Relaxed structures: amorphous SiO2/HfO2 with an oxide layer of 50% Nd and 50% Rb

Each slab has the added oxide between SiO2 below and HfO2 above. Learned potentials melted, quenched and relaxed it. DFT then relaxed only its middle, for up to 12 steps.

A slab (Hf24Nd4O104Rb4Si24), relaxed in r2SCAN:
160
Lattice="10.5 0 0 0 10.5 0 0 0 29" pbc="T T F"
O 8.869 8.301 5.187
O 10.175 5.834 5.309
O 0.759 0.532 5.445
O 6.502 7.397 5.434
O 6.655 10.052 5.437
O 0.396 3.266 5.49
O 6.299 2.237 5.574
O 8.28 4 5.589
O 0.887 8.255 5.749
Si 7.415 8.677 5.832
Si 10.03 7.358 5.875
Si 9.808 4.388 5.983
O 5.803 4.938 5.986
Si 6.811 3.659 6.18
Si 0.844 1.93 6.295
Si 6.358 0.833 6.418
Si 0.954 9.727 6.43
Si 6.037 6.415 6.63
O 2.39 1.992 6.858
O 4.859 0.7 7.135
O 2.43 9.941 7.098
O 7.738 0.859 7.317
O 4.779 7.23 7.272
O 9.678 7.114 7.438
O 10.222 1.77 7.495
O 7.6 8.695 7.474
O 10.159 9.803 7.452
Si 3.263 0.778 7.569
O 9.866 4.404 7.598
O 6.827 3.411 7.777
O 7.197 6.24 7.788
Si 9.21 0.554 7.964
Si 8.287 7.394 8.207
O 2.878 5.903 8.339
O 4.265 3.652 8.596
Si 3.914 7.117 8.615
O 1.61 3.7 9.016
Si 0.133 4.382 8.991
Si 5.811 3.344 9.115
O 3.214 8.504 9.135
O 3.116 0.746 9.164
Si 3.013 4.499 9.159
O 0.388 5.918 9.397
O 9.16 0.521 9.536
O 5.917 1.865 9.83
O 8.729 7.472 9.77
O 4.877 6.726 9.869
Si 3.267 9.861 10.029
O 9.712 3.757 10.165
O 5.986 4.463 10.282
Si 10.115 6.858 10.429
O 3.388 4.784 10.735
O 4.741 10.024 10.669
O 0.755 7.854 10.918
Si 5.803 0.731 11.03
Si 4.907 5.515 10.991
Si 8.786 0.289 11.066
O 2.044 10.009 11.1
O 7.223 10.391 11.12
Si 9.431 4.33 11.66
O 9.757 5.927 11.711
O 9.789 9.706 11.7
O 9.025 1.617 11.903
Si 0.836 9.179 11.859
O 7.897 4.196 12.059
Rb 2.517 2.199 12.323
O 5.396 1.265 12.464
O 5.03 6.022 12.482
O 10.348 3.541 12.773
Rb 1.873 6.132 13.092
Rb 6.581 8.437 13.159
Si 9.591 2.143 13.332
O 1.19 8.914 13.364
O 5.835 3.639 13.619
Si 7.389 3.973 13.58
O 8.233 2.642 14.117
O 0.009 1.189 14.169
Hf 5.424 1.675 14.514
O 7.709 5.236 14.515
O 3.53 1.69 14.806
O 6.132 0.028 15.242
Nd 5.176 5.412 15.159
O 10.413 5.911 15.378
O 2.841 5.016 15.468
Nd 0.679 9.747 15.479
O 6.586 7.238 15.811
Hf 8.572 6.427 16.038
O 5.645 3.113 16.057
O 2.265 7.966 16.113
O 9.218 8.433 16.113
Rb 9.458 2.752 16.566
Hf 1.508 5.961 16.575
Nd 2.986 2.666 16.79
O 1.243 0.977 17.021
Nd 6.247 9.158 17.108
O 7.67 5.076 17.379
O 1.2 4.133 17.523
O 4.628 5.073 17.531
O 4.128 10.223 17.587
O 8.253 10.299 17.725
Hf 6.137 3.682 17.923
O 9.716 6.579 17.905
Hf 2.87 8.562 17.97
O 0.84 9.143 17.99
Hf 9.383 8.608 18.174
O 2.373 6.649 18.39
O 4.708 2.408 18.482
O 7.566 2.538 18.59
O 4.663 7.777 18.573
O 7.695 7.739 18.9
Hf 0.97 0.503 19.021
O 2.321 2.001 19.238
Hf 8.163 5.838 19.241
Hf 4.177 5.952 19.237
Hf 4.329 0.718 19.344
O 10.111 1.986 19.25
Hf 8.148 0.901 19.386
Hf 0.974 3.628 19.419
O 6.213 4.974 19.699
O 6.217 10.498 19.676
O 2.695 9.895 19.756
O 9.707 9.94 19.827
O 2.725 4.602 19.904
O 9.738 4.673 19.86
O 0.958 0.778 21.472
O 4.462 0.773 21.471
O 7.967 0.777 21.476
O 0.962 6.029 21.484
O 4.464 6.024 21.481
O 7.97 6.026 21.48
O 0.966 3.501 21.68
O 4.462 3.497 21.669
O 7.967 3.5 21.675
O 0.966 8.748 21.672
O 4.467 8.746 21.666
O 7.97 8.749 21.669
Hf 2.715 4.615 21.967
Hf 6.215 4.614 21.961
Hf 9.716 4.617 21.968
Hf 2.717 9.863 21.951
Hf 6.218 9.864 21.955
Hf 9.717 9.868 21.958
Hf 0.964 2.026 23.062
Hf 4.463 2.026 23.057
Hf 7.964 2.028 23.062
Hf 0.967 7.282 23.067
Hf 4.468 7.28 23.061
Hf 7.969 7.28 23.062
O 2.712 0.733 23.423
O 6.214 0.733 23.428
O 9.714 0.735 23.432
O 2.717 5.987 23.438
O 6.219 5.984 23.432
O 9.716 5.987 23.442
O 2.716 3.174 23.494
O 6.211 3.175 23.485
O 9.714 3.177 23.494
O 2.72 8.429 23.485
O 6.218 8.426 23.483
O 9.718 8.431 23.489

A slab (Hf24Nd4O104Rb4Si24), relaxed in r2SCAN:
160
Lattice="10.5 0 0 0 10.5 0 0 0 29" pbc="T T F"
O 4.819 0.511 5.051
O 2.461 5.691 5.215
O 5.513 8.206 5.203
O 1.726 8.403 5.318
O 7.354 10.024 5.319
O 10.147 10.12 5.291
O 2.208 0.648 5.379
O 3.628 3.132 5.405
O 5.112 5.533 5.392
O 7.657 6.452 5.356
O 10.402 6.494 5.585
Si 5.764 9.775 5.647
Si 3.611 1.467 5.728
Si 3.704 4.766 5.818
Si 6.106 6.777 5.795
Si 1.202 9.896 5.798
Si 1.471 6.856 5.853
Si 8.765 9.824 6.136
Si 8.962 6.721 6.327
O 8.879 8.307 6.732
O 8.666 0.412 7.326
O 3.866 1.414 7.328
O 5.441 9.821 7.254
O 3.632 4.993 7.438
O 6.324 6.992 7.4
O 1.096 9.805 7.402
O 8.414 3.063 7.473
O 1.766 6.825 7.462
O 8.94 5.704 7.607
Si 5.03 0.634 8.145
Si 7.987 1.631 8.122
O 6.371 1.542 8.195
Si 3.048 6.274 8.283
Si 8.961 4.293 8.403
O 4.09 7.516 8.481
O 0.254 1.356 8.675
O 0.04 3.918 8.764
Si 5.625 7.093 8.849
Si 0.675 10.3 8.847
O 5.84 5.561 9.407
Si 0.683 2.651 9.544
O 10.034 9.35 9.463
O 4.388 0.554 9.61
O 8.378 1.578 9.754
O 2.291 2.429 9.755
O 8.167 4.391 9.793
O 2.479 5.869 9.758
O 6.367 8.126 9.843
O 1.933 10.307 9.873
Si 2.944 1.006 10.245
Si 6.868 5.019 10.528
O 10.447 2.694 11.001
Si 9.764 9.261 11.072
Si 3.215 5.879 11.234
Rb 6.408 0.315 11.333
Si 9.108 1.76 11.275
O 4.457 6.906 11.265
O 8.274 8.732 11.332
O 3.696 4.311 11.389
O 7.477 6.249 11.404
Si 6.959 7.8 11.356
O 6.228 3.94 11.524
O 9.834 0.308 11.635
Rb 10.431 5.737 11.731
O 3.179 0.996 11.822
O 0.336 8.448 11.879
O 8.19 2.188 12.471
Si 4.891 4.125 12.458
O 2.49 6.251 12.614
O 6.123 8.177 12.653
Si 3.929 1.246 13.272
O 4.634 2.736 13.251
Hf 4.411 7.289 13.35
O 5.032 5.317 13.517
Nd 1.138 9.835 13.539
O 5.169 0.308 13.575
O 3.03 8.658 13.824
O 2.76 1.044 14.34
Nd 6.905 1.681 14.749
Rb 7.685 5.81 14.686
O 10.357 8.466 15.044
O 8.307 10.363 14.971
Rb 3.226 3.89 15.438
O 5.216 7.662 15.399
O 0.303 0.453 15.568
Nd 3.9 9.729 15.66
Si 9.61 9.807 15.651
O 6.218 3.714 15.757
O 5.662 0.443 16.083
O 9.786 5.565 17.344
Nd 0.596 7.491 17.31
Hf 5.951 7.545 17.346
O 9.674 9.521 17.278
O 2.014 9.635 17.329
O 1.934 5.499 17.43
O 7.158 5.879 17.413
O 1.871 2.399 17.543
O 9.848 2.436 17.476
O 4.645 2.295 17.596
O 7.097 9.29 17.63
Hf 0.578 0.758 17.685
O 7.173 2.176 17.669
Hf 5.948 3.95 17.703
O 4.629 6.157 17.865
O 4.575 9.016 17.891
Hf 5.868 0.568 18.046
Hf 0.485 4.051 17.989
Hf 8.447 5.851 19.017
Hf 3.261 2.349 19.07
Hf 8.55 2.302 19.126
Hf 3.139 5.679 19.058
O 9.64 7.58 19.078
Hf 8.467 9.276 19.081
Hf 3.046 9.474 19.101
O 9.675 0.556 19.204
O 4.361 4.064 19.234
O 4.328 0.576 19.393
O 2.184 7.582 19.381
O 1.791 0.597 19.489
O 7.139 4.087 19.451
O 9.647 4.097 19.463
O 7.084 7.521 19.524
O 7.185 0.534 19.628
O 1.832 4.046 19.577
O 3.024 2.312 21.199
O 8.277 2.313 21.217
O 3.02 5.811 21.199
O 8.272 5.816 21.216
O 3.026 9.325 21.2
O 8.281 9.322 21.218
O 0.495 2.312 21.404
O 5.751 2.315 21.409
O 0.492 5.811 21.4
O 5.746 5.816 21.403
O 0.498 9.314 21.405
O 5.752 9.317 21.409
Hf 1.612 0.565 21.686
Hf 6.866 0.566 21.703
Hf 1.608 4.062 21.683
Hf 6.862 4.065 21.699
Hf 1.607 7.563 21.682
Hf 6.861 7.566 21.7
Hf 4.271 2.314 22.79
Hf 9.529 2.31 22.8
Hf 4.27 5.814 22.788
Hf 9.526 5.811 22.799
Hf 4.274 9.318 22.788
Hf 9.531 9.313 22.8
O 0.178 0.562 23.22
O 2.981 0.569 23.161
O 5.421 0.565 23.222
O 8.235 0.565 23.179
O 0.174 4.061 23.218
O 2.977 4.066 23.156
O 5.417 4.067 23.217
O 8.231 4.064 23.173
O 0.174 7.559 23.215
O 2.978 7.566 23.151
O 5.416 7.565 23.219
O 8.232 7.565 23.173

A slab (Hf24Nd4O104Rb4Si24), relaxed in r2SCAN:
160
Lattice="10.5 0 0 0 10.5 0 0 0 29" pbc="T T F"
O 3.032 5.545 5.047
O 3.666 2.724 5.124
O 1.016 7.548 5.082
O 8.821 7.913 5.348
O 10.329 9.98 5.272
O 4.324 0.111 5.508
O 6.169 8.656 5.472
O 1.853 0.997 5.655
O 6.963 6.157 5.712
Si 2.386 6.914 5.729
O 3.54 8.05 5.71
O 9.912 2.078 5.768
Si 3.625 4.202 5.813
Si 10.304 8.427 5.75
Si 3.38 1.358 5.976
Si 7.364 7.682 6.016
Si 0.332 0.782 6.091
Si 4.714 9.126 6.053
O 7.902 3.769 6.2
O 5.187 4.408 6.181
O 10.488 4.592 6.492
Si 9.413 3.357 6.636
Si 6.7 4.818 6.558
O 2.556 3.998 7.037
O 1.871 6.428 7.213
Si 1.29 4.928 7.449
O 10.494 8.426 7.381
O 3.558 1.579 7.582
O 7.48 7.823 7.615
O 0.295 0.471 7.694
O 4.841 9.188 7.654
O 9.469 2.91 8.196
O 6.757 5.049 8.169
Si 10.331 9.633 8.47
O 4.723 3.605 8.796
Si 4.207 2.1 8.943
O 8.79 9.711 8.871
O 0.796 4.522 8.972
Si 7.704 8.498 9.084
Si 5.033 9.898 9.055
O 5.361 0.97 9.159
Si 6.039 4.372 9.42
Si 9.809 3.642 9.609
O 6.322 9.196 9.723
O 0.908 9.438 9.749
O 3.606 9.605 9.695
O 8.9 4.772 10.135
O 3.225 2.112 10.241
O 6.645 3.134 10.271
O 5.668 5.584 10.416
O 8.109 7.723 10.389
Si 2.319 9.524 10.603
O 9.93 2.424 10.761
Rb 10.418 6.743 10.965
Rb 2.533 4.656 11.052
O 2.443 8.121 11.446
O 2.517 0.195 11.738
Si 3.429 1.592 11.807
Si 6.288 2.767 11.805
O 8.94 0.109 12.03
O 5.098 1.618 11.986
Si 5.731 5.699 12.046
Si 9.229 1.713 12.123
Nd 7.152 8.867 12.174
O 7.673 2.295 12.447
O 4.217 6.302 12.35
O 5.745 4.126 12.543
Si 3.684 7.826 12.523
O 4.862 8.896 12.495
O 6.753 6.686 12.714
O 2.796 2.518 12.938
O 0.508 5.033 13.119
O 10.113 2.079 13.459
Rb 0.578 9.943 13.583
O 3.007 7.776 13.96
Si 9.846 5.534 14.103
O 9.827 7.222 14.184
O 8.283 5.256 14.418
Nd 1.35 3.289 14.51
O 6.9 8.486 14.745
Rb 7.416 2.66 15.063
Nd 4.878 7.533 15.412
Nd 1.366 7.212 15.534
Hf 8.13 7.18 15.517
O 0.054 5.08 15.576
O 3.089 4.625 15.854
O 0.15 9.084 16.011
O 6.54 6.09 16.062
O 2.948 8.63 16.44
O 0.941 3.062 17.07
O 5.358 3.557 17.107
Si 3.93 4.438 17.195
O 8.29 8.732 17.311
O 8.495 3.68 17.433
O 8.713 6.214 17.417
O 5.092 0.751 17.511
O 8.443 0.825 17.495
O 1.348 6.219 17.549
O 5.281 8.667 17.475
O 1.565 0.464 17.556
O 4.627 5.894 17.634
Hf 10.136 10.073 17.561
Hf 10.342 4.74 17.671
Hf 6.887 4.912 17.727
Hf 3.391 10.035 17.732
Hf 6.795 10.008 17.992
O 3.311 3.486 18.442
Hf 1.446 2.151 18.833
Hf 5.056 2.25 18.938
O 10.398 8.641 18.931
Hf 8.549 2.29 19.011
Hf 8.593 7.518 19.026
Hf 1.565 7.338 19.142
Hf 4.918 7.364 19.073
O 6.736 3.426 19.239
O 3.202 8.704 19.184
O 10.311 3.432 19.276
O 6.776 6.174 19.335
O 10.252 0.918 19.395
O 3.3 1.062 19.437
O 6.769 0.926 19.492
O 10.233 6.137 19.518
O 6.862 8.692 19.462
O 3.232 6.237 19.624
O 5.017 2.081 21.149
O 1.51 2.079 21.154
O 8.52 2.075 21.158
O 1.507 7.326 21.154
O 5.016 7.326 21.15
O 8.512 7.325 21.154
O 1.511 4.801 21.343
O 5.014 4.804 21.343
O 8.511 4.797 21.343
O 1.515 10.054 21.346
O 5.019 10.056 21.334
O 8.521 10.051 21.346
Hf 3.268 0.673 21.632
Hf 6.771 0.673 21.632
Hf 10.268 0.674 21.643
Hf 3.261 5.922 21.636
Hf 6.765 5.922 21.637
Hf 10.26 5.92 21.636
Hf 1.513 3.337 22.735
Hf 5.015 3.338 22.733
Hf 8.513 3.337 22.739
Hf 1.512 8.588 22.735
Hf 5.015 8.591 22.727
Hf 8.514 8.586 22.736
O 3.269 2.049 23.1
O 6.765 2.05 23.102
O 10.268 2.048 23.115
O 3.263 7.301 23.1
O 6.765 7.3 23.106
O 10.262 7.297 23.106
O 3.262 4.49 23.163
O 6.763 4.491 23.167
O 10.261 4.489 23.163
O 3.268 9.74 23.157
O 6.763 9.741 23.158
O 10.265 9.739 23.171

A slab (Hf24Nd4O104Rb4Si24), relaxed in r2SCAN:
160
Lattice="10.5 0 0 0 10.5 0 0 0 29" pbc="T T F"
O 9.397 2.346 5.082
O 0.727 4.237 5.116
O 8.346 4.826 5.089
Si 9.644 3.925 5.484
O 1.41 1.772 5.552
O 10.32 10.194 5.573
O 6.551 6.678 5.696
O 3.377 3.662 5.76
Si 10.37 1.303 5.868
Si 1.814 3.294 5.962
O 2.364 9.515 6.077
Si 7.235 5.285 6.206
O 4.699 8.564 6.301
O 6.019 4.172 6.351
Si 0.819 9.331 6.528
O 4.219 6.012 6.621
Si 4.443 4.417 6.743
Si 5.361 7.169 6.688
O 0.429 7.787 6.856
O 9.6 4.135 7.071
Si 3.451 9.07 7.205
O 9.992 1.498 7.45
O 1.483 3.366 7.56
O 7.773 5.666 7.715
O 2.749 7.837 8.043
O 0.869 9.965 8.028
Si 0.24 4.218 8.19
Si 1.226 7.245 8.205
O 5.928 7.349 8.216
O 4.053 10.207 8.208
O 4.112 3.984 8.268
O 0.948 5.666 8.301
O 8.205 8.343 8.431
Si 10.428 0.563 8.703
Rb 7.568 2.647 8.734
Si 7.529 6.909 8.69
O 6.466 10.272 9.231
O 9.018 0.043 9.352
Si 4.893 0.098 9.542
O 4.932 1.742 9.522
O 0.578 7.942 9.502
O 9.983 4.2 9.626
Si 7.841 9.466 9.567
Si 4.024 3.098 9.661
O 0.313 1.634 9.804
O 2.519 2.722 9.926
O 8.272 6.226 9.979
Si 9.524 5.396 10.7
O 2.079 0.258 10.841
Si 1.556 1.786 10.868
O 4.615 3.944 10.886
O 7.662 8.718 10.947
O 4.373 9.862 10.86
Rb 4.648 6.882 11.072
Si 0.79 7.853 11.119
O 0.25 6.294 11.297
O 2.35 8.213 11.421
Si 2.955 9.748 11.795
O 10.402 8.869 11.949
O 8.978 4.59 11.966
Rb 8.541 1.757 12.22
O 1.24 2.447 12.238
O 6.586 3.968 12.437
Si 4.952 3.824 12.534
O 7.411 6.57 12.482
Si 7.217 8.219 12.505
O 5.759 8.576 12.85
Si 7.704 5.053 12.942
O 4.441 5.208 13.165
O 2.855 10.123 13.314
O 4.524 2.568 13.411
O 8.362 8.848 13.451
Si 9.941 9.263 13.523
O 10.145 0.337 13.685
Nd 2.209 2.078 14.316
O 8.055 4.754 14.445
O 3.202 7.02 14.496
O 2.321 4.5 14.595
Si 3.591 5.495 14.582
O 0.201 8.315 14.581
O 7.905 1.866 14.878
O 0.114 3.008 14.965
Nd 10.467 5.239 14.96
Hf 9.662 1.288 15.538
Nd 2.441 8.82 15.55
Nd 6.361 3.18 15.591
Rb 6.362 9.043 15.562
O 1.274 0.638 15.837
O 4.674 5.124 15.798
O 8.964 9.953 15.994
O 8.796 6.607 16.144
O 4.022 10.367 16.154
O 0.788 6.622 16.608
Hf 9.758 8.354 16.696
O 6.009 1.875 17.47
O 3.369 7.429 17.504
O 0.902 9.158 17.547
O 10.083 1.761 17.607
O 6.951 4.275 17.636
O 6.268 6.91 17.628
O 2.897 2.008 17.685
O 2.76 4.78 17.836
Hf 4.581 5.814 17.765
Hf 1.306 0.624 17.865
Hf 4.501 0.575 17.878
Hf 8.094 5.917 17.853
O 9.78 4.72 18.13
O 8.392 8.308 18.18
Hf 1.123 5.732 18.342
O 5.419 9.514 18.733
O 2.876 10.188 18.877
Hf 6.349 2.943 19.172
O 4.788 4.319 19.188
Hf 10.044 2.951 19.269
Hf 2.989 3.241 19.289
Hf 6.667 8.101 19.267
Hf 3.128 8.291 19.302
O 1.142 1.668 19.709
O 4.687 1.813 19.741
O 8.188 2.224 19.688
O 1.2 4.168 19.684
O 4.742 7.05 19.734
O 1.502 7.109 19.687
O 7.945 6.453 19.785
O 2.977 2.95 21.4
O 6.477 2.952 21.401
O 9.97 2.954 21.403
O 2.976 8.202 21.412
O 6.477 8.204 21.414
O 9.969 8.205 21.415
O 2.978 0.423 21.598
O 6.479 0.424 21.601
O 9.977 0.426 21.601
O 2.979 5.677 21.604
O 6.48 5.677 21.606
O 9.979 5.679 21.608
Hf 1.228 1.539 21.884
Hf 4.73 1.538 21.884
Hf 8.227 1.542 21.886
Hf 1.228 6.791 21.898
Hf 4.73 6.79 21.897
Hf 8.228 6.795 21.901
Hf 2.979 4.201 22.986
Hf 6.479 4.201 22.989
Hf 9.978 4.203 22.99
Hf 2.978 9.457 22.993
Hf 6.478 9.456 22.995
Hf 9.977 9.458 22.996
O 1.229 0.104 23.415
O 4.727 0.104 23.416
O 8.228 0.105 23.418
O 1.227 2.909 23.354
O 4.728 2.908 23.356
O 8.226 2.909 23.361
O 1.232 5.349 23.421
O 4.729 5.348 23.419
O 8.23 5.35 23.422
O 1.225 8.162 23.368
O 4.727 8.161 23.369
O 8.225 8.162 23.376

A slab (Hf24Nd4O104Rb4Si24), relaxed in r2SCAN:
160
Lattice="10.5 0 0 0 10.5 0 0 0 29" pbc="T T F"
O 9.19 0.723 5.144
O 6.332 1.3 5.123
O 3.861 0.31 5.287
O 1.359 10.039 5.37
O 3.289 8.157 5.55
O 3.444 5.372 5.703
Si 7.74 1.018 5.897
Si 2.856 9.693 5.933
Si 10.483 0.13 6.015
Si 4.929 1.329 5.977
O 4.402 2.863 6.057
Si 3.821 6.833 6.329
O 5.456 6.79 6.346
O 7.414 4.981 6.616
O 1.947 3.514 6.702
Si 3.469 4.04 6.652
O 8.003 7.577 6.712
O 7.447 10.14 6.679
O 0.426 1.409 6.885
O 7.867 2.301 6.884
O 9.841 3.925 6.85
O 9.927 9.384 6.888
Si 6.879 6.454 7.041
Si 0.567 2.962 7.276
Si 8.284 3.799 7.312
Si 8.409 9.022 7.317
O 5.157 0.792 7.51
O 3.045 9.826 7.563
O 3.082 6.84 7.808
O 3.98 4.497 8.157
O 5.314 8.679 8.331
Si 4.472 10.071 8.336
O 6.716 6.516 8.66
O 0.556 2.949 8.895
O 8.104 3.951 8.904
O 8.279 9.181 8.909
Si 3.309 5.754 8.96
O 1.901 5.238 9.543
Si 5.657 7.484 9.493
O 8.889 6.51 9.582
O 4.244 0.146 9.83
Rb 7.57 1.337 9.917
O 4.361 6.561 9.859
Si 9.023 8.086 9.961
Si 1.025 3.969 10.085
Si 8.626 4.993 10.072
O 0.175 8.281 10.078
O 10.082 4.552 10.662
O 6.277 7.943 10.874
O 9.929 0.843 11.169
Si 3.799 0.785 11.271
O 7.569 4.71 11.262
O 1.704 3.451 11.427
O 2.205 0.648 11.481
O 4.361 2.286 11.461
O 8.88 8.243 11.604
Si 0.063 8.156 11.719
Si 0.677 0.579 12.061
O 4.244 5.395 12.095
O 4.62 10.428 12.394
O 0.688 6.916 12.537
O 0.597 9.436 12.573
Hf 4.282 3.736 12.86
Si 7.817 4.3 12.856
Nd 5.79 6.796 12.963
Nd 0.576 4.365 13.134
O 8.944 3.25 13.22
Rb 7.845 10.457 13.18
O 8.504 5.753 13.34
O 3.1 8.481 13.34
O 6.306 4.055 13.403
O 0.623 1.431 13.509
Si 4.225 9.588 13.731
O 2.718 3.939 14.098
O 5.53 8.77 14.218
Hf 1.411 8.051 14.309
Si 8.616 6.554 14.786
O 9.638 7.82 14.762
O 3.821 0.079 14.945
Si 0.371 0.876 15.036
O 4.537 5.981 14.953
O 1.287 6.037 15.093
O 7.103 6.878 15.084
O 1.016 9.875 15.075
O 9.36 0.614 15.5
O 9.357 5.476 15.84
Hf 3.137 5.021 15.866
O 1.442 1.599 16.048
O 2.514 8.238 16.024
Rb 8.305 2.969 16.193
Nd 5.193 7.683 16.437
Si 0.354 5.78 16.458
Hf 2.6 10.304 16.479
O 3.825 3.383 16.639
Nd 9.252 9.089 16.875
O 1.115 4.471 17.035
O 0.3 7.069 17.414
O 7.176 8.047 17.539
O 3.456 6.322 17.589
O 0.779 9.77 17.788
O 3.386 1.178 17.911
O 6.666 1.861 17.869
O 3.706 9.171 17.932
Hf 1.875 2.667 18.017
O 0.057 2.001 18.255
Hf 4.986 2.898 18.283
Hf 2.009 7.994 18.369
O 5.604 4.652 18.702
O 8.56 9.896 18.97
O 3.128 3.81 19.146
Hf 0.155 0.478 19.54
Hf 7.159 0.832 19.517
Hf 3.945 5.631 19.542
Hf 7.118 8.112 19.519
Hf 3.745 -0.001 19.638
Rb 9.009 4.554 19.612
O 5.784 9.791 19.6
O 1.904 1.553 19.936
O 2.229 6.78 19.89
O 2.026 9.457 19.86
O 5.217 1.758 20.012
O 5.419 7.048 19.982
O 8.914 1.658 20.113
O 8.739 7.233 20.051
O 0.172 0.446 21.68
O 3.669 0.447 21.682
O 7.171 0.446 21.681
O 0.173 5.697 21.684
O 3.67 5.696 21.685
O 7.168 5.698 21.685
O 0.17 2.968 21.873
O 3.67 2.968 21.877
O 7.171 2.968 21.875
O 0.17 8.218 21.875
O 3.673 8.221 21.874
O 7.169 8.218 21.878
Hf 1.919 1.85 22.166
Hf 5.42 1.851 22.166
Hf 8.92 1.85 22.165
Hf 1.921 7.101 22.168
Hf 5.419 7.099 22.171
Hf 8.92 7.1 22.169
Hf 0.171 4.434 23.263
Hf 3.67 4.434 23.266
Hf 7.17 4.434 23.264
Hf 0.171 9.685 23.262
Hf 3.672 9.685 23.263
Hf 7.171 9.684 23.264
O 1.919 0.474 23.638
O 5.421 0.469 23.633
O 8.92 0.47 23.634
O 1.92 5.725 23.641
O 5.417 5.72 23.64
O 8.92 5.721 23.638
O 1.917 3.283 23.692
O 5.421 3.279 23.695
O 8.921 3.281 23.693
O 1.922 8.534 23.691
O 5.419 8.528 23.7
O 8.921 8.531 23.696

A slab (Hf24Nd4O104Rb4Si24), relaxed in r2SCAN:
160
Lattice="10.5 0 0 0 10.5 0 0 0 29" pbc="T T F"
O 3.067 4.83 5.008
O 5.625 4.54 5.128
O 4.667 7.1 5.076
O 2.52 8.545 5.203
O 5.421 1.825 5.389
O 1.335 2.779 5.418
Si 4.436 5.567 5.522
O 0.04 7.7 5.538
O 4.965 9.688 5.521
O 0.708 10.421 5.46
O 9.241 5.176 5.649
Si 4.02 8.399 5.812
O 3.071 0.876 5.909
O 7.597 3.036 5.887
Si 1.106 8.886 5.921
Si 1.522 1.25 6.023
Si 5.995 3.208 5.993
Si 2.011 4.146 6.05
Si 4.64 0.647 6.154
Si 10.241 6.297 6.316
O 1.077 5.396 6.504
Si 8.636 4.002 6.618
O 4.352 5.691 7.143
O 9.753 3.099 7.359
O 2.792 3.655 7.403
O 3.855 8.33 7.442
O 5.402 3.393 7.517
O 1.316 8.785 7.547
O 1.115 1.322 7.568
O 5.012 0.699 7.739
O 9.558 6.74 7.735
O 7.817 4.798 7.774
Si 4.153 4.334 8.002
Si 10.461 2.067 8.377
Si 2.661 8.774 8.464
Si 8.626 5.834 8.704
O 2.853 10.24 9.024
Si 4.221 0.593 9.152
O 0.775 3.069 9.427
O 7.614 6.911 9.384
O 9.645 1.355 9.621
O 4.078 4.549 9.584
O 2.747 7.702 9.675
O 9.578 5.205 9.834
O 3.595 1.906 9.86
O 5.143 10.344 10.26
O 5.299 6.895 10.486
Si 0.036 2.376 10.691
Si 6.887 6.741 10.844
Si 3.786 7.306 10.891
Si 3.851 4.532 11.217
Si 2.759 1.874 11.292
O 7.549 5.316 11.335
Rb 10.155 8.588 11.348
O 1.169 1.454 11.412
Si 9.167 4.956 11.422
Rb 7.283 1.683 11.643
O 9.57 3.318 11.562
O 3.194 5.983 11.599
O 2.761 3.423 11.704
O 7.253 7.973 11.798
O 3.785 8.628 11.842
Si 4.578 10.047 11.788
O 5.21 4.17 11.964
O 3.552 0.757 12.176
O 9.945 5.837 12.463
O 5.837 10.048 12.746
Si 7.133 9.034 13.076
O 8.466 9.855 13.089
Si 5.907 4.297 13.497
O 7.231 3.411 13.598
O 6.206 5.896 13.658
O 6.586 8.306 14.409
O 4.903 3.764 14.628
Nd 10.275 5.521 14.836
Si 6.61 6.746 15.023
O 1.187 3.782 15.22
O 8.15 6.551 15.47
Rb 4.072 9.027 15.714
Rb 9.354 9.25 15.734
Nd 7.001 2.805 15.979
O 9.039 4.083 16.007
Nd 3.321 2.939 16.09
O 5.441 6.507 16.087
O 5.143 1.376 16.381
O 8.883 1.403 16.387
O 1.583 1.373 16.455
Hf 10.473 2.715 16.5
O 0.487 6.631 16.773
Nd 8.698 5.902 17.844
O 6.695 4.533 17.863
O 3.395 4.619 17.877
O 0.331 4.317 17.983
O 3.452 7.197 17.987
O 6.871 7.248 18.099
O 3.451 9.996 18.141
O 6.986 9.998 18.136
O 10.458 9.951 18.137
O 3.438 2.021 18.23
O 6.987 2.001 18.203
Hf 1.783 5.981 18.222
Hf 5.23 6.135 18.221
Hf 5.22 0.857 18.409
O 10.441 1.894 18.376
Hf 1.756 0.799 18.487
Hf 8.649 0.81 18.51
O 1.523 7.523 19.522
O 8.907 7.596 19.462
Hf 3.455 8.625 19.616
Hf 6.974 8.609 19.601
Hf 3.463 3.467 19.694
Hf 6.936 3.472 19.666
Hf 10.443 8.771 19.732
Hf 10.455 3.397 19.772
O 5.164 7.532 19.819
O 5.209 2.317 19.904
O 1.739 2.294 19.976
O 8.665 2.274 19.967
O 8.715 4.781 19.999
O 5.178 4.868 20.025
O 1.759 4.886 20.076
O 1.748 10.034 20.148
O 5.195 10.04 20.084
O 8.695 10.06 20.159
O 3.459 3.695 21.787
O 6.959 3.696 21.785
O 10.462 3.697 21.786
O 3.46 8.945 21.785
O 6.961 8.946 21.783
O 10.461 8.947 21.784
O 3.462 0.973 21.98
O 6.961 0.973 21.978
O 10.462 0.974 21.979
O 3.461 6.222 21.982
O 6.962 6.223 21.978
O 10.462 6.224 21.979
Hf 1.71 5.109 22.271
Hf 5.211 5.109 22.27
Hf 8.712 5.11 22.27
Hf 1.711 10.36 22.269
Hf 5.211 10.36 22.268
Hf 8.712 10.361 22.267
Hf 3.462 2.445 23.37
Hf 6.961 2.445 23.369
Hf 10.462 2.445 23.368
Hf 3.462 7.695 23.37
Hf 6.962 7.696 23.366
Hf 10.462 7.697 23.369
O 1.708 3.74 23.745
O 5.211 3.741 23.745
O 8.711 3.739 23.742
O 1.709 8.991 23.743
O 5.212 8.991 23.742
O 8.71 8.99 23.74
O 1.712 1.298 23.793
O 5.211 1.3 23.793
O 8.711 1.298 23.792
O 1.711 6.549 23.795
O 8.711 6.549 23.794
O 5.213 6.551 23.792
